Computed properties of SrScS2Cl (C2/m)

This crystal was derived from CaBiS2Cl (C2/m; itself a constructed crystal) by replacing Ca by Sr, then replacing Bi by Sc.

We optimised the atoms and lattice with plane-wave r2SCAN in our DFT code, keeping the symmetry. We then ran G0W0@r2SCAN (VASP) on the result. For comparison we relaxed it with PBEsol (our DFT code).

Computing times, on virtual CPUs of a shared AMD EPYC server
Method | k-points | One run
r2SCAN (our DFT code) | 7×7×3 | 1.7 min on 1 CPU
PBEsol (our DFT code) | 7×7×3 | 69 s on 1 CPU
SCAN+rVV10 (VASP) | 7×7×3 | not given
r2SCAN+SOC (our DFT code) | 7×7×3 | 2.6 min on 2 CPUs
HSE06 (our DFT code) | 4×4×2 | 90 s on 1 CPU
DD-r2SCANH (our DFT code) | 4×4×2 | 1.7 min on 2 CPUs
G0W0@r2SCAN (VASP) | 4×4×2 | not given
evGW0@r2SCAN (VASP) | 3×3×1 | not given
One run is the wall time to compute the 10-atom cell from scratch, at fixed geometry with those k-points, plus any analysis of its bands, orbitals and charges, which differs between methods. One run of DD-r2SCANH (our DFT code) leaves out the run for its permittivity.

A machine-learned potential finds that this structure, once disturbed, distorts and gains at least 85 meV per atom. The G0W0@r2SCAN gap is rough, as its basis and k-mesh aren't fully converged. The formation energy's elemental references include the S8 molecule.

Band gap (eV): r2SCAN gives 2.31, G0W0@r2SCAN gives 3.82, PBEsol gives 1.76
Formation energy (eV/atom): r2SCAN gives −2.287, PBEsol gives −2.029
Volume per atom (Å³): r2SCAN gives 26.36, PBEsol gives 25.12
Harmonic-mean electron mass (m_e): r2SCAN gives 0.741, PBEsol gives 0.655

In r2SCAN the gap is indirect; the valence edge is mainly S p; the conduction edge is mainly Sc d. The self-consistent evGW0@r2SCAN in the program VASP gives a band gap of 4.21 eV.

At 0 K, r2SCAN finds it unstable, with imaginary vibration at the zone centre (down to 46i cm⁻¹).

The crystal is monoclinic, C2/m (No. 12), with a = 13.644 Å, b = 3.834 Å, c = 10.082 Å, β = 91.1°. Its sites are S 4i (0.1210, 0, 0.2583), 4i (0.3440, 0, 0.4329); Cl 4i (0.3669, 0, 0.1006); Sr 2a (0, 0, 0), 2c (0, 0, 1/2); Sc 4i (0.2745, 0, 0.6643).